Relaxed structures from a DFT study of these cases:
- tetrakis(dimethylamido)hafnium adsorbed on a full inhibitor layer of aniline (bound by aniline → C6H6N* + ½ H2; 4.5 per nm²) on bare TiN(100)
- the reaction Hf(NMe2)4 → C8H23HfN4* + H* (by C-H scission, on the surface's metal atoms; Hf(NMe2)4 = tetrakis(dimethylamido)hafnium) at a full inhibitor layer of aniline (bound by aniline → C6H6N* + ½ H2; 4.5 per nm²) on bare TiN(100)
- the reaction [C6H6N]* + Hf(NMe2)4 → NMe2* + [C6H6N]Hf(NMe2)3 (Hf(NMe2)4 = tetrakis(dimethylamido)hafnium) at a full inhibitor layer of aniline (bound by aniline → C6H6N* + ½ H2; 4.5 per nm²) on bare TiN(100)
- tetrakis(dimethylamido)hafnium adsorbed on a full inhibitor layer of aniline (bound by aniline → C6H6N* + ½ H2; 4.5 per nm²), less one molecule per cell, on bare TiN(100)
- the reaction [C6H5N]H* + Hf(NMe2)4 → [C6H5N]Hf(NMe2)3* + HNMe2 (Hf(NMe2)4 = tetrakis(dimethylamido)hafnium) at a full inhibitor layer of aniline (bound by aniline → C6H6N* + ½ H2; 4.5 per nm²), less one molecule per cell, on bare TiN(100)

They can include metastable forms and reference structures, such as a clean host or a free molecule. Learned potentials proposed many of the starting structures, and made any amorphous part.

A slab (C56H72HfN92Ti80), relaxed in r2SCAN+rVV10 with the first 80 atoms held:
301
Lattice="13.3585 0 0 0 13.3585 0 0 0 32.5" pbc="T T F"
N 0 0 6
N 6.679 0 6
Ti 4.676 0.668 6
Ti 11.355 0.668 6
N 2.672 1.336 6
N 9.351 1.336 6
Ti 0.668 2.004 6
Ti 7.347 2.004 6
N 5.343 2.672 6
N 12.023 2.672 6
Ti 3.34 3.34 6
Ti 10.019 3.34 6
N 1.336 4.008 6
N 8.015 4.008 6
Ti 6.011 4.676 6
Ti 12.691 4.676 6
N 4.008 5.343 6
N 10.687 5.343 6
Ti 2.004 6.011 6
Ti 8.683 6.011 6
N 0 6.679 6
N 6.679 6.679 6
Ti 4.676 7.347 6
Ti 11.355 7.347 6
N 2.672 8.015 6
N 9.351 8.015 6
Ti 0.668 8.683 6
Ti 7.347 8.683 6
N 5.343 9.351 6
N 12.023 9.351 6
Ti 3.34 10.019 6
Ti 10.019 10.019 6
N 1.336 10.687 6
N 8.015 10.687 6
Ti 6.011 11.355 6
Ti 12.691 11.355 6
N 4.008 12.023 6
N 10.687 12.023 6
Ti 2.004 12.691 6
Ti 8.683 12.691 6
Ti 0 0 8.112
Ti 6.679 0 8.112
N 4.676 0.668 8.112
N 11.355 0.668 8.112
Ti 2.672 1.336 8.112
Ti 9.351 1.336 8.112
N 0.668 2.004 8.112
N 7.347 2.004 8.112
Ti 5.343 2.672 8.112
Ti 12.023 2.672 8.112
N 3.34 3.34 8.112
N 10.019 3.34 8.112
Ti 1.336 4.008 8.112
Ti 8.015 4.008 8.112
N 6.011 4.676 8.112
N 12.691 4.676 8.112
Ti 4.008 5.343 8.112
Ti 10.687 5.343 8.112
N 2.004 6.011 8.112
N 8.683 6.011 8.112
Ti 0 6.679 8.112
Ti 6.679 6.679 8.112
N 4.676 7.347 8.112
N 11.355 7.347 8.112
Ti 2.672 8.015 8.112
Ti 9.351 8.015 8.112
N 0.668 8.683 8.112
N 7.347 8.683 8.112
Ti 5.343 9.351 8.112
Ti 12.023 9.351 8.112
N 3.34 10.019 8.112
N 10.019 10.019 8.112
Ti 1.336 10.687 8.112
Ti 8.015 10.687 8.112
N 6.011 11.355 8.112
N 12.691 11.355 8.112
Ti 4.008 12.023 8.112
Ti 10.687 12.023 8.112
N 2.004 12.691 8.112
N 8.683 12.691 8.112
Ti 4.699 0.65 10.221
Ti 11.38 0.65 10.222
N 2.678 1.329 10.238
N 9.358 1.329 10.238
Ti 0.67 2.002 10.23
Ti 7.349 2.004 10.23
N 5.338 2.678 10.242
N 12.017 2.678 10.242
Ti 3.312 3.355 10.222
Ti 9.991 3.355 10.223
Ti 6.056 4.688 10.23
Ti 12.735 4.687 10.23
N 4.007 5.343 10.249
N 10.687 5.343 10.248
Ti 1.961 6.004 10.221
Ti 8.64 6.003 10.221
Ti 4.699 7.33 10.222
Ti 11.378 7.33 10.222
N 2.678 8.008 10.238
N 9.357 8.008 10.237
Ti 0.67 8.682 10.231
Ti 7.349 8.682 10.23
N 5.338 9.357 10.241
N 12.017 9.358 10.242
Ti 3.311 10.034 10.224
Ti 9.991 10.034 10.223
Ti 6.056 11.367 10.23
Ti 12.735 11.367 10.231
N 4.007 12.022 10.249
N 10.687 12.022 10.249
Ti 1.961 12.682 10.222
Ti 8.641 12.682 10.221
N 6.678 0.007 10.257
N 13.357 0.007 10.259
N 1.338 4.001 10.254
N 8.017 4.002 10.255
N 6.677 6.686 10.258
N 13.356 6.686 10.258
N 1.338 10.681 10.256
N 8.018 10.681 10.254
Ti 2.664 1.342 12.223
Ti 9.343 1.343 12.223
Ti 5.352 2.663 12.224
Ti 12.032 2.662 12.223
Ti 4.001 5.346 12.238
Ti 10.68 5.345 12.238
Ti 2.661 8.021 12.226
Ti 9.341 8.021 12.224
Ti 5.353 9.341 12.222
Ti 12.031 9.342 12.224
Ti 4.002 12.025 12.239
Ti 10.681 12.025 12.239
N 4.646 0.669 12.326
N 11.326 0.668 12.329
N 0.672 2.006 12.332
N 7.351 2.007 12.332
N 3.361 3.331 12.337
N 10.04 3.331 12.337
N 6.005 4.679 12.344
N 12.684 4.679 12.341
N 2.014 6.016 12.326
N 8.694 6.015 12.326
N 4.646 7.347 12.328
N 11.324 7.348 12.327
N 0.67 8.684 12.334
N 7.35 8.685 12.331
N 3.361 10.011 12.337
N 10.039 10.011 12.336
N 6.008 11.358 12.337
N 12.685 11.359 12.345
N 2.016 12.694 12.329
N 8.695 12.695 12.326
Ti 1.37 4.001 12.536
Ti 8.049 4.002 12.539
Ti 6.651 6.668 12.523
Ti 13.328 6.667 12.522
Ti 1.37 10.682 12.54
Ti 8.049 10.682 12.537
Ti 13.332 13.348 12.526
Ti 6.653 13.35 12.516
H 9.517 1.746 14.445
H 9.552 8.443 14.428
H 2.894 8.454 14.419
N 6.584 0.176 14.483
N 13.272 0.186 14.496
H 2.826 1.736 14.454
N 1.434 4.046 14.497
N 8.114 4.045 14.503
N 13.255 6.841 14.491
N 6.592 6.86 14.491
N 1.428 10.71 14.506
N 8.109 10.717 14.502
H 5.13 11.283 14.543
H 5.178 4.585 14.631
H 11.837 4.563 14.604
H 11.844 11.282 14.622
H 0.472 0.992 14.775
H 7.146 0.972 14.781
H 1.048 4.937 14.808
H 7.732 4.935 14.82
H 0.451 7.647 14.778
H 7.147 7.669 14.767
H 1.035 11.59 14.838
H 7.714 11.599 14.826
C 2.468 2.049 15.433
C 9.133 2.034 15.423
C 2.468 8.695 15.392
C 9.16 8.715 15.406
C 11.893 5.108 15.541
C 5.187 11.81 15.491
C 1.776 3.268 15.57
C 8.439 3.252 15.57
C 5.23 5.143 15.561
C 12.613 6.319 15.591
C 5.951 6.353 15.598
C 1.748 9.895 15.558
C 8.449 9.922 15.563
C 11.891 11.837 15.554
C 5.931 13.003 15.571
C 12.621 13.042 15.599
H 9.97 0.295 16.345
H 3.324 6.948 16.282
H 10.016 6.977 16.314
H 3.328 0.331 16.375
C 9.447 1.229 16.507
C 2.804 1.267 16.528
C 2.777 7.865 16.459
C 9.483 7.904 16.484
H 4.117 10.289 16.547
H 10.859 3.592 16.636
C 4.64 11.232 16.628
H 4.183 3.646 16.672
C 11.364 4.547 16.695
C 4.69 4.601 16.72
H 10.831 10.342 16.653
C 11.341 11.294 16.707
C 6.052 0.256 16.836
C 12.722 0.34 16.844
C 6.059 7.012 16.84
C 12.719 6.962 16.841
H 6.598 1.19 16.916
H 13.257 1.282 16.899
C 8.107 3.637 16.889
C 1.458 3.674 16.885
H 13.239 7.911 16.896
H 6.587 7.958 16.887
C 1.386 10.237 16.882
C 8.114 10.293 16.885
H 0.94 4.616 17.031
H 7.595 4.58 17.044
H 7.584 11.226 17.048
H 0.851 11.165 17.054
C 2.401 8.219 17.75
C 9.106 1.628 17.795
C 2.486 1.689 17.814
C 9.143 8.291 17.775
C 11.503 5.181 17.925
C 4.82 5.256 17.94
C 1.711 9.414 17.946
C 4.789 11.836 17.87
C 11.465 11.945 17.93
C 8.443 2.842 17.971
C 1.816 2.902 17.976
C 12.179 6.398 17.983
C 5.505 6.469 17.986
C 8.467 9.497 17.961
C 5.495 13.034 17.962
C 12.152 13.156 17.983
H 9.357 1 18.641
H 2.639 7.568 18.582
H 9.402 7.661 18.616
H 2.767 1.09 18.673
H 11.09 4.73 18.818
H 4.391 4.826 18.836
H 4.372 11.378 18.758
H 11.032 11.511 18.823
H 5.606 0.163 18.926
H 12.246 0.331 18.923
H 12.287 6.919 18.928
H 5.608 7.004 18.925
H 1.407 9.704 18.945
H 8.177 3.177 18.968
H 1.565 3.256 18.971
H 8.206 9.821 18.962
H 5.626 2.471 19.336
H 1.258 12.861 19.255
H 2.399 11.621 19.771
H 6.062 10.2 19.9
H 4.043 2.582 20.11
C 1.689 12.364 20.136
C 5.111 2.483 20.309
H 6.839 11.662 20.508
H 7.417 1.045 20.556
H 0.864 11.833 20.64
H 0.994 1.536 20.66
H 3.828 9.583 20.727
H 5.449 3.387 20.84
C 6.207 10.819 20.797
N 2.343 13.307 21.019
N 5.372 1.292 21.083
N 4.945 11.281 21.326
C 6.771 1.159 21.441
C 1.42 0.959 21.495
H 6.759 10.212 21.531
C 4.055 10.177 21.627
Hf 4.226 13.133 21.777
H 7.131 2.03 22.008
H 3.097 10.541 22.02
H 6.929 0.276 22.076
H 0.578 0.518 22.05
H 1.923 1.664 22.165
H 4.48 9.493 22.377
N 4.138 0.049 23.803
H 4.581 2.099 23.766
H 3.7 11.393 24.226
C 4.332 1.312 24.481
C 3.85 12.345 24.742
H 3.429 1.625 25.028
H 5.149 1.257 25.218
H 2.94 12.553 25.325
H 4.67 12.201 25.462

A slab (C56H72HfN92Ti80), relaxed in r2SCAN+rVV10 with the first 80 atoms held:
301
Lattice="13.3585 0 0 0 13.3585 0 0 0 32.5" pbc="T T F"
N 0 0 6
N 6.679 0 6
Ti 4.676 0.668 6
Ti 11.355 0.668 6
N 2.672 1.336 6
N 9.351 1.336 6
Ti 0.668 2.004 6
Ti 7.347 2.004 6
N 5.343 2.672 6
N 12.023 2.672 6
Ti 3.34 3.34 6
Ti 10.019 3.34 6
N 1.336 4.008 6
N 8.015 4.008 6
Ti 6.011 4.676 6
Ti 12.691 4.676 6
N 4.008 5.343 6
N 10.687 5.343 6
Ti 2.004 6.011 6
Ti 8.683 6.011 6
N 0 6.679 6
N 6.679 6.679 6
Ti 4.676 7.347 6
Ti 11.355 7.347 6
N 2.672 8.015 6
N 9.351 8.015 6
Ti 0.668 8.683 6
Ti 7.347 8.683 6
N 5.343 9.351 6
N 12.023 9.351 6
Ti 3.34 10.019 6
Ti 10.019 10.019 6
N 1.336 10.687 6
N 8.015 10.687 6
Ti 6.011 11.355 6
Ti 12.691 11.355 6
N 4.008 12.023 6
N 10.687 12.023 6
Ti 2.004 12.691 6
Ti 8.683 12.691 6
Ti 0 0 8.112
Ti 6.679 0 8.112
N 4.676 0.668 8.112
N 11.355 0.668 8.112
Ti 2.672 1.336 8.112
Ti 9.351 1.336 8.112
N 0.668 2.004 8.112
N 7.347 2.004 8.112
Ti 5.343 2.672 8.112
Ti 12.023 2.672 8.112
N 3.34 3.34 8.112
N 10.019 3.34 8.112
Ti 1.336 4.008 8.112
Ti 8.015 4.008 8.112
N 6.011 4.676 8.112
N 12.691 4.676 8.112
Ti 4.008 5.343 8.112
Ti 10.687 5.343 8.112
N 2.004 6.011 8.112
N 8.683 6.011 8.112
Ti 0 6.679 8.112
Ti 6.679 6.679 8.112
N 4.676 7.347 8.112
N 11.355 7.347 8.112
Ti 2.672 8.015 8.112
Ti 9.351 8.015 8.112
N 0.668 8.683 8.112
N 7.347 8.683 8.112
Ti 5.343 9.351 8.112
Ti 12.023 9.351 8.112
N 3.34 10.019 8.112
N 10.019 10.019 8.112
Ti 1.336 10.687 8.112
Ti 8.015 10.687 8.112
N 6.011 11.355 8.112
N 12.691 11.355 8.112
Ti 4.008 12.023 8.112
Ti 10.687 12.023 8.112
N 2.004 12.691 8.112
N 8.683 12.691 8.112
Ti 4.701 0.651 10.223
Ti 11.38 0.651 10.223
N 2.678 1.329 10.239
N 9.358 1.329 10.239
Ti 0.67 2.003 10.233
Ti 7.35 2.004 10.233
N 5.338 2.678 10.243
N 12.017 2.678 10.242
Ti 3.311 3.355 10.225
Ti 9.99 3.355 10.225
Ti 6.056 4.687 10.232
Ti 12.736 4.686 10.231
Ti 1.96 6.005 10.223
Ti 8.64 6.004 10.223
Ti 4.7 7.33 10.223
Ti 11.38 7.33 10.223
N 2.678 8.009 10.239
N 9.357 8.009 10.238
Ti 0.67 8.683 10.234
Ti 7.349 8.682 10.233
N 5.337 9.357 10.242
N 12.017 9.358 10.243
Ti 3.31 10.035 10.225
Ti 9.99 10.035 10.225
Ti 6.057 11.366 10.231
Ti 12.736 11.366 10.232
Ti 1.96 12.683 10.224
Ti 8.641 12.683 10.223
N 6.678 0.006 10.259
N 13.357 0.006 10.26
N 1.338 4.001 10.256
N 8.017 4.002 10.256
N 4.007 5.343 10.251
N 10.687 5.343 10.25
N 6.677 6.685 10.26
N 13.356 6.685 10.259
N 1.338 10.681 10.257
N 8.018 10.681 10.256
N 4.008 12.023 10.251
N 10.687 12.023 10.25
Ti 2.665 1.342 12.225
Ti 9.344 1.342 12.225
Ti 5.353 2.664 12.225
Ti 12.032 2.663 12.224
Ti 4.001 5.346 12.24
Ti 10.68 5.345 12.239
Ti 2.662 8.021 12.226
Ti 9.342 8.021 12.224
Ti 5.353 9.342 12.223
Ti 12.032 9.343 12.225
Ti 4.002 12.025 12.241
Ti 10.681 12.025 12.24
N 4.646 0.669 12.327
N 11.326 0.669 12.328
N 0.672 2.006 12.33
N 7.351 2.007 12.331
N 3.361 3.331 12.337
N 10.04 3.331 12.337
N 6.005 4.679 12.343
N 12.684 4.678 12.34
N 2.015 6.016 12.324
N 8.694 6.016 12.324
N 4.646 7.348 12.327
N 11.324 7.349 12.326
N 0.67 8.685 12.332
N 7.351 8.686 12.329
N 3.361 10.011 12.336
N 10.04 10.011 12.336
N 6.008 11.358 12.337
N 12.685 11.359 12.343
N 2.015 12.694 12.326
N 8.696 12.695 12.324
Ti 1.37 4.002 12.534
Ti 8.049 4.002 12.536
Ti 6.65 6.668 12.518
Ti 13.327 6.667 12.518
Ti 1.369 10.682 12.537
Ti 8.049 10.682 12.536
Ti 6.651 13.349 12.515
Ti 13.33 13.348 12.521
H 9.519 1.747 14.447
H 2.883 8.445 14.428
H 9.55 8.436 14.427
N 6.586 0.175 14.483
N 13.27 0.186 14.491
H 2.837 1.742 14.453
N 1.431 4.044 14.496
N 8.112 4.045 14.502
N 13.255 6.845 14.487
N 6.592 6.861 14.486
N 1.426 10.712 14.503
N 8.111 10.715 14.502
H 5.16 4.592 14.633
H 11.819 4.573 14.605
H 5.128 11.282 14.553
H 11.82 11.288 14.624
H 0.472 0.989 14.77
H 7.148 0.97 14.78
H 1.038 4.931 14.811
H 7.724 4.932 14.82
H 0.454 7.648 14.774
H 7.151 7.666 14.762
H 1.03 11.591 14.832
H 7.711 11.593 14.828
C 2.47 2.047 15.431
C 9.137 2.037 15.425
C 2.465 8.699 15.401
C 9.161 8.71 15.406
C 11.888 5.118 15.543
C 5.188 11.812 15.499
C 1.774 3.265 15.569
C 8.442 3.254 15.57
C 5.22 5.153 15.562
C 12.617 6.323 15.59
C 5.951 6.357 15.596
C 1.75 9.904 15.561
C 8.452 9.919 15.563
C 11.885 11.841 15.557
C 5.936 13.004 15.575
C 12.625 13.04 15.598
H 3.322 6.96 16.305
H 10.018 6.972 16.313
H 3.332 0.33 16.371
H 9.981 0.303 16.351
C 9.456 1.236 16.512
C 2.807 1.264 16.526
C 2.778 7.88 16.477
C 9.488 7.901 16.485
H 10.851 3.607 16.643
H 4.115 10.299 16.561
C 4.64 11.241 16.64
H 4.163 3.667 16.678
C 4.679 4.617 16.723
C 11.364 4.558 16.7
H 10.826 10.35 16.663
C 11.345 11.298 16.715
C 6.06 0.26 16.838
C 12.745 0.333 16.844
C 6.068 7.017 16.836
C 12.737 6.964 16.84
H 6.611 1.191 16.914
H 13.289 1.269 16.894
C 8.11 3.642 16.889
C 1.451 3.666 16.885
H 13.265 7.908 16.893
H 6.606 7.957 16.879
C 1.389 10.257 16.881
C 8.12 10.291 16.886
H 0.932 4.607 17.031
H 7.597 4.585 17.042
H 0.856 11.188 17.045
H 7.593 11.226 17.049
C 9.118 1.639 17.799
C 2.485 1.683 17.812
C 2.407 8.246 17.765
C 9.151 8.29 17.776
C 11.516 5.19 17.93
C 4.817 5.274 17.942
C 4.789 11.85 17.879
C 11.49 11.943 17.939
C 1.812 2.894 17.975
C 8.452 2.852 17.973
C 12.203 6.401 17.986
C 5.513 6.48 17.985
C 1.718 9.444 17.953
C 8.478 9.497 17.962
C 5.501 13.045 17.966
C 12.186 13.149 17.988
H 9.375 1.015 18.646
H 2.649 7.603 18.602
H 9.414 7.661 18.617
H 2.769 1.083 18.67
H 11.108 4.738 18.826
H 4.386 4.849 18.839
H 4.366 11.398 18.768
H 11.066 11.508 18.836
H 5.614 0.179 18.928
H 12.301 0.318 18.929
H 12.324 6.919 18.931
H 5.626 7.014 18.923
H 1.416 9.745 18.95
H 1.559 3.246 18.97
H 8.187 3.189 18.97
H 8.22 9.823 18.963
H 5.6 2.498 19.257
H 1.326 12.823 19.326
H 6.094 10.225 19.914
H 2.415 11.581 19.945
H 4.046 2.595 20.092
C 1.733 12.379 20.246
C 5.124 2.518 20.25
H 7.459 1.104 20.44
H 6.904 11.703 20.439
H 1.095 1.592 20.662
H 5.466 3.438 20.751
C 6.29 10.868 20.785
H 0.887 11.922 20.787
H 3.898 9.637 20.897
N 5.433 1.347 21.034
N 2.426 13.356 21.059
C 6.845 1.241 21.345
N 5.06 11.347 21.37
C 1.538 1.048 21.51
H 6.882 10.279 21.504
C 4.185 10.259 21.761
Hf 4.32 13.192 21.793
H 7.216 2.135 21.87
H 7.036 0.38 22.001
H 0.707 0.654 22.116
H 2.077 1.777 22.126
H 3.254 10.642 22.202
H 4.651 9.597 22.507
H 4.364 2.239 23.619
N 4.294 0.151 23.814
C 4.295 1.475 24.398
H 4.258 11.486 24.381
C 4.251 12.482 24.831
H 3.382 1.669 24.983
H 5.15 1.618 25.079
H 5.119 12.543 25.507
H 3.348 12.56 25.457

A slab (C50H66HfN91Ti80), relaxed in r2SCAN+rVV10 with the first 80 atoms held:
288
Lattice="13.3585 0 0 0 13.3585 0 0 0 32.5" pbc="T T F"
N 0 0 6
N 6.679 0 6
Ti 4.676 0.668 6
Ti 11.355 0.668 6
N 2.672 1.336 6
N 9.351 1.336 6
Ti 0.668 2.004 6
Ti 7.347 2.004 6
N 5.343 2.672 6
N 12.023 2.672 6
Ti 3.34 3.34 6
Ti 10.019 3.34 6
N 1.336 4.008 6
N 8.015 4.008 6
Ti 6.011 4.676 6
Ti 12.691 4.676 6
N 4.008 5.343 6
N 10.687 5.343 6
Ti 2.004 6.011 6
Ti 8.683 6.011 6
N 0 6.679 6
N 6.679 6.679 6
Ti 4.676 7.347 6
Ti 11.355 7.347 6
N 2.672 8.015 6
N 9.351 8.015 6
Ti 0.668 8.683 6
Ti 7.347 8.683 6
N 5.343 9.351 6
N 12.023 9.351 6
Ti 3.34 10.019 6
Ti 10.019 10.019 6
N 1.336 10.687 6
N 8.015 10.687 6
Ti 6.011 11.355 6
Ti 12.691 11.355 6
N 4.008 12.023 6
N 10.687 12.023 6
Ti 2.004 12.691 6
Ti 8.683 12.691 6
Ti 0 0 8.112
Ti 6.679 0 8.112
N 4.676 0.668 8.112
N 11.355 0.668 8.112
Ti 2.672 1.336 8.112
Ti 9.351 1.336 8.112
N 0.668 2.004 8.112
N 7.347 2.004 8.112
Ti 5.343 2.672 8.112
Ti 12.023 2.672 8.112
N 3.34 3.34 8.112
N 10.019 3.34 8.112
Ti 1.336 4.008 8.112
Ti 8.015 4.008 8.112
N 6.011 4.676 8.112
N 12.691 4.676 8.112
Ti 4.008 5.343 8.112
Ti 10.687 5.343 8.112
N 2.004 6.011 8.112
N 8.683 6.011 8.112
Ti 0 6.679 8.112
Ti 6.679 6.679 8.112
N 4.676 7.347 8.112
N 11.355 7.347 8.112
Ti 2.672 8.015 8.112
Ti 9.351 8.015 8.112
N 0.668 8.683 8.112
N 7.347 8.683 8.112
Ti 5.343 9.351 8.112
Ti 12.023 9.351 8.112
N 3.34 10.019 8.112
N 10.019 10.019 8.112
Ti 1.336 10.687 8.112
Ti 8.015 10.687 8.112
N 6.011 11.355 8.112
N 12.691 11.355 8.112
Ti 4.008 12.023 8.112
Ti 10.687 12.023 8.112
N 2.004 12.691 8.112
N 8.683 12.691 8.112
N 13.354 0.006 10.242
Ti 4.685 0.656 10.228
Ti 11.339 0.667 10.235
N 2.677 1.331 10.247
N 9.35 1.332 10.242
Ti 0.687 2.025 10.212
Ti 7.36 1.988 10.237
N 5.343 2.678 10.241
N 12.019 2.679 10.239
Ti 3.316 3.345 10.227
Ti 9.987 3.355 10.225
Ti 6.056 4.692 10.229
Ti 12.725 4.689 10.221
N 4.01 5.345 10.246
N 10.688 5.343 10.245
Ti 1.967 6.012 10.228
Ti 8.649 6.007 10.224
Ti 4.701 7.337 10.227
Ti 11.386 7.331 10.223
N 2.681 8.009 10.247
N 9.359 8.011 10.239
Ti 0.676 8.675 10.224
Ti 7.348 8.678 10.234
N 5.338 9.359 10.241
N 12.016 9.353 10.237
Ti 3.307 10.03 10.235
Ti 9.981 10.039 10.22
Ti 12.728 11.34 10.215
Ti 6.055 11.366 10.236
N 10.687 12.024 10.244
Ti 1.994 12.684 10.226
Ti 8.644 12.688 10.222
N 6.672 0.005 10.262
N 1.339 4.013 10.254
N 8.016 4 10.258
N 0.001 6.683 10.257
N 6.681 6.686 10.262
N 1.337 10.682 10.254
N 8.015 10.682 10.255
N 4.014 12.019 10.25
Ti 5.349 2.661 12.219
Ti 12.041 2.66 12.22
Ti 4.013 5.353 12.236
Ti 9.35 8.023 12.218
Ti 5.359 9.343 12.225
Ti 12.037 9.357 12.223
Ti 10.69 12.031 12.229
Ti 13.351 13.35 12.233
N 4.642 0.671 12.326
Ti 2.646 1.349 12.285
Ti 9.347 1.331 12.274
N 0.655 1.995 12.285
N 7.338 1.986 12.315
N 3.364 3.345 12.341
N 10.04 3.346 12.312
N 6.016 4.678 12.342
N 12.674 4.674 12.321
Ti 10.694 5.338 12.252
N 8.705 6.016 12.332
N 4.661 7.353 12.344
N 11.344 7.365 12.329
Ti 2.66 8.02 12.255
N 0.667 8.67 12.301
N 7.358 8.684 12.337
N 10.036 10.019 12.337
N 6.012 11.354 12.338
N 12.674 11.366 12.347
Ti 3.986 12.028 12.251
N 1.998 12.692 12.339
N 8.69 12.699 12.326
N 11.361 0.669 12.384
N 2.016 6.019 12.353
N 3.351 10.025 12.353
Ti 1.375 4.028 12.475
Ti 8.037 4.002 12.493
Ti 6.668 6.67 12.52
Ti 13.324 6.686 12.522
Ti 1.339 10.684 12.496
Ti 6.649 13.346 12.524
Ti 8.059 10.684 12.556
H 10.056 2.051 14.177
H 10.592 6.296 14.331
H 4.892 4.818 14.447
H 3.172 8.827 14.376
N 6.444 0.115 14.505
N 1.269 3.826 14.458
N 8.024 3.794 14.473
N 13.261 6.631 14.505
N 6.693 6.81 14.514
N 1.117 10.531 14.467
N 8.114 10.775 14.511
H 3.144 1.944 14.598
H 10.084 8.94 14.642
H 5.412 11.017 14.637
H 6.882 0.973 14.835
H 0.567 4.471 14.811
H 7.336 7.531 14.837
H 0.412 11.169 14.822
H 7.577 11.607 14.768
C 2.157 1.629 14.946
H 7.396 4.447 14.932
H 0.8 6.871 14.922
C 9.354 1.817 14.975
C 1.13 2.598 15.043
C 11.057 5.856 15.212
C 2.508 8.693 15.23
C 8.393 2.797 15.328
C 5.118 5.196 15.44
C 12.43 6.078 15.447
C 1.45 9.609 15.416
C 5.091 11.673 15.438
H 2.79 12.988 15.404
C 1.989 0.353 15.48
C 5.573 12.999 15.465
H 10.343 13.344 15.479
C 6.077 6.222 15.588
C 9.655 9.223 15.602
C 8.627 10.185 15.643
C 13.29 2.222 15.685
C 9.613 0.724 15.797
H 12.489 2.952 15.778
H 9.173 5.25 15.998
C 0.808 0.009 16.126
H 3.712 7.137 16.068
C 13.146 0.954 16.223
C 10.231 5.333 16.199
C 2.874 7.8 16.231
H 3.741 3.852 16.37
C 4.492 4.617 16.535
H 4.064 10.117 16.485
C 4.361 11.157 16.501
C 5.175 0.444 16.556
H 5.481 1.484 16.575
C 7.822 2.686 16.616
C 0.755 9.543 16.645
H 0.709 12.396 16.595
H 12.227 0.705 16.738
C 12.926 5.7 16.716
H 11.007 7.987 16.709
C 10.194 8.699 16.771
H 13.264 10.202 16.802
H 7.122 3.45 16.943
H 0.621 5.847 16.921
C 6.39 6.616 16.91
C 8.14 10.557 16.916
C 8.969 0.589 17.017
H 7.336 11.284 16.971
H 7.128 7.401 17.059
C 8.107 1.606 17.431
C 10.739 4.968 17.438
C 2.204 7.784 17.447
C 1.134 8.66 17.638
C 4.032 11.946 17.593
H 9.158 13.09 17.649
C 4.427 13.283 17.598
C 12.098 5.16 17.683
C 4.812 5.025 17.825
H 2.432 2.66 17.917
C 5.769 6.027 17.996
C 9.708 9.086 18.014
C 8.669 10.014 18.073
H 0.705 2.89 18.19
H 10.086 4.555 18.196
H 2.506 7.094 18.226
H 11.615 12.653 18.184
H 11.235 1.91 18.261
H 4.138 0.571 18.421
H 7.626 1.537 18.401
H 3.471 11.525 18.415
C 1.69 3.055 18.631
H 12.523 4.887 18.644
H 0.579 8.643 18.57
H 1.852 4.144 18.7
H 4.327 4.572 18.68
H 10.13 8.668 18.92
H 6.032 6.358 18.995
H 8.267 10.32 19.032
C 11.341 1.759 19.344
C 11.739 12.735 19.275
H 12.427 11.947 19.59
H 1.837 12.677 19.566
N 12.235 0.668 19.683
H 10.753 12.518 19.717
H 10.33 1.604 19.752
H 11.716 2.705 19.762
H 3.913 2.324 19.894
N 1.792 2.411 19.919
C 3.078 2.64 20.541
H 1.67 11.171 20.48
C 2.023 12.213 20.546
H 3.116 12.185 20.688
H 3.239 3.706 20.772
Hf 0.419 1.241 20.879
H 3.164 2.083 21.481
N 1.353 12.952 21.598
H 11.32 1.068 22.524
N 13.038 2.279 22.464
H 1.218 3.693 22.652
H 11.027 2.769 22.925
C 1.589 12.397 22.907
C 11.746 1.942 23.027
H 12.96 4.326 22.997
H 1.23 11.359 22.978
C 0.253 3.445 23.1
H 2.66 12.383 23.159
H 1.072 12.987 23.665
H 11.82 1.705 24.099
H 0.411 3.284 24.176
